Relaxed structures: Fm-3m Rb2Te(111) on Fd-3m Si(111)

3 cells of Rb2Te(111) on 7 of Si(111), with [1-21] along [2-31]; the film is strained by −2.3% and −2.3% in the plane and +2.0% along its normal. The learned potential PET-MAD placed the film on the substrate, for up to three pairs of terminations. DFT then relaxed up to 6 Å on each side of the interface, with the rest of the substrate held and the rest of the film rigid, and the same atoms of each slab alone.

The interface (7 H, 24 Rb, 112 Si and 12 Te atoms), relaxed in r2SCAN+rVV10:
155
Lattice="-1.9202 9.9774 0 -7.6806 -6.6516 0 0 0 60.48" pbc="T T F"
H -5.749 -3.32 7.937
H -7.669 0.006 7.937
H -3.829 0.006 7.937
H -9.589 3.332 7.937
H -5.749 3.332 7.937
H -1.909 3.332 7.937
H -3.829 6.657 7.937
Si -5.752 -3.322 9.431
Si -7.672 0.004 9.431
Si -3.832 0.004 9.431
Si -9.592 3.33 9.431
Si -5.752 3.33 9.431
Si -1.911 3.33 9.431
Si -3.832 6.655 9.431
Si -7.673 -2.215 10.187
Si -3.833 -2.215 10.187
Si -5.753 1.111 10.187
Si -1.913 1.111 10.187
Si -7.673 4.437 10.187
Si -3.833 4.437 10.187
Si -1.912 7.763 10.187
Si -7.671 -2.214 12.536
Si -3.831 -2.214 12.536
Si -5.751 1.112 12.536
Si -1.911 1.112 12.536
Si -7.671 4.438 12.536
Si -3.831 4.438 12.536
Si -1.911 7.764 12.536
Si -7.671 -4.431 13.315
Si -5.751 -1.106 13.315
Si -1.911 -1.106 13.315
Si -7.671 2.22 13.315
Si -3.831 2.22 13.315
Si -5.751 5.546 13.315
Si -1.91 5.546 13.315
Si -7.681 -4.434 15.662
Si -5.76 -1.109 15.662
Si -1.92 -1.109 15.662
Si -7.681 2.217 15.662
Si -3.84 2.217 15.662
Si -5.76 5.543 15.662
Si -1.92 5.543 15.662
Si -5.76 -3.326 16.446
Si -7.681 0 16.446
Si -3.84 0 16.446
Si 0 0 16.446
Si -5.76 3.326 16.446
Si -1.92 3.326 16.446
Si -3.84 6.652 16.446
Si -5.76 -3.326 18.798
Si -7.681 0 18.798
Si -3.84 0 18.798
Si 0 0 18.798
Si -5.76 3.326 18.798
Si -1.92 3.326 18.798
Si -3.84 6.652 18.798
Si -7.681 -2.217 19.581
Si -3.84 -2.217 19.581
Si -5.76 1.109 19.581
Si -1.92 1.109 19.581
Si -7.681 4.434 19.581
Si -3.84 4.434 19.581
Si -1.92 7.76 19.581
Si -7.681 -2.217 21.933
Si -3.84 -2.217 21.933
Si -5.76 1.109 21.933
Si -1.92 1.109 21.933
Si -7.681 4.434 21.933
Si -3.84 4.434 21.933
Si -1.92 7.76 21.933
Si -7.681 -4.434 22.717
Si -5.76 -1.109 22.717
Si -1.92 -1.109 22.717
Si -7.681 2.217 22.717
Si -3.84 2.217 22.717
Si -5.76 5.543 22.717
Si -1.92 5.543 22.717
Si -7.681 -4.434 25.069
Si -5.76 -1.109 25.069
Si -1.92 -1.109 25.069
Si -7.681 2.217 25.069
Si -3.84 2.217 25.069
Si -5.76 5.543 25.069
Si -1.92 5.543 25.069
Si -5.76 -3.326 25.853
Si -7.681 0 25.853
Si -3.84 0 25.853
Si 0 0 25.853
Si -5.76 3.326 25.853
Si -1.92 3.326 25.853
Si -3.84 6.652 25.853
Si -5.782 -3.35 28.214
Si -7.687 -0.009 28.206
Si -3.84 -0.001 28.204
Si -9.57 3.319 28.215
Si -1.924 3.337 28.205
Si -5.771 3.355 28.213
Si -3.827 6.651 28.205
Si -3.852 -2.229 28.943
Si -5.761 1.123 28.942
Si -1.905 1.104 28.94
Si -7.684 -2.218 29.01
Si -3.838 4.438 29.008
Si -1.916 7.754 29.013
Si -7.68 4.432 29.063
Si -3.86 -2.349 31.326
Si -5.862 1.189 31.329
Si -1.8 1.154 31.324
Si -7.743 -2.323 31.395
Si -7.679 4.432 31.418
Si -3.9 4.543 31.398
Si -1.8 7.758 31.399
Si -5.782 -1.099 31.579
Si -1.922 -1.137 31.592
Si -3.817 2.229 31.576
Si -1.92 5.543 32.251
Si -7.648 -4.475 32.356
Si -7.664 2.26 32.365
Si -5.807 5.532 32.365
Rb -5.982 -2.5 34.672
Rb -4.95 3.084 34.669
Rb -2.542 9.38 34.673
Te -1.929 5.534 34.828
Te -3.853 -0.003 36.257
Te -7.693 4.43 36.464
Rb -7.151 0.983 37.184
Rb -1.351 2.348 37.201
Rb -4.985 6.625 37.184
Rb -3.86 -0.007 39.866
Rb -7.7 4.427 39.866
Rb -1.94 5.536 39.866
Te -7.062 1.102 41.156
Te -1.301 2.21 41.156
Te -5.142 6.644 41.156
Rb -6.422 -2.224 42.445
Rb -4.502 3.319 42.445
Rb -2.582 8.862 42.445
Rb -7.06 1.102 44.867
Rb -1.3 2.21 44.867
Rb -5.14 6.645 44.867
Te -6.422 -2.224 46.156
Te -4.502 3.319 46.156
Te -2.582 8.862 46.156
Rb -3.862 -0.007 47.445
Rb -7.702 4.427 47.445
Rb -1.942 5.536 47.445
Rb -6.428 -2.228 49.842
Rb -4.507 3.315 49.842
Rb -2.587 8.857 49.842
Te -3.868 -0.007 51.175
Te -7.708 4.427 51.175
Te -1.948 5.536 51.175
Rb -7.069 1.101 52.441
Rb -1.308 2.21 52.441
Rb -5.149 6.644 52.441

The strained slab of Fm-3m Rb2Te(111) alone (24 Rb and 12 Te atoms), relaxed in r2SCAN+rVV10:
36
Lattice="-1.9202 9.9774 0 -7.6806 -6.6516 0 0 0 30.72" pbc="T T F"
Rb -6.452 -2.214 6.573
Rb -4.522 3.331 6.577
Rb -2.602 8.865 6.572
Te -3.886 -0.001 7.855
Te -7.728 4.433 7.852
Te -1.967 5.543 7.853
Rb -7.082 1.107 9.182
Rb -1.324 2.209 9.184
Rb -5.17 6.648 9.182
Rb -3.877 -0.008 11.573
Rb -7.718 4.426 11.573
Rb -1.957 5.535 11.573
Te -7.08 1.101 12.863
Te -1.319 2.209 12.863
Te -5.159 6.644 12.863
Rb -6.44 -2.225 14.152
Rb -4.519 3.318 14.152
Rb -2.599 8.861 14.152
Rb -7.078 1.1 16.573
Rb -1.317 2.209 16.573
Rb -5.157 6.643 16.573
Te -6.439 -2.225 17.863
Te -4.519 3.318 17.863
Te -2.599 8.861 17.863
Rb -3.88 -0.008 19.152
Rb -7.72 4.426 19.152
Rb -1.959 5.535 19.152
Rb -6.445 -2.229 21.549
Rb -4.525 3.314 21.549
Rb -2.605 8.857 21.549
Te -3.886 -0.008 22.882
Te -7.726 4.426 22.882
Te -1.966 5.535 22.882
Rb -7.086 1.1 24.148
Rb -1.326 2.209 24.148
Rb -5.166 6.643 24.148
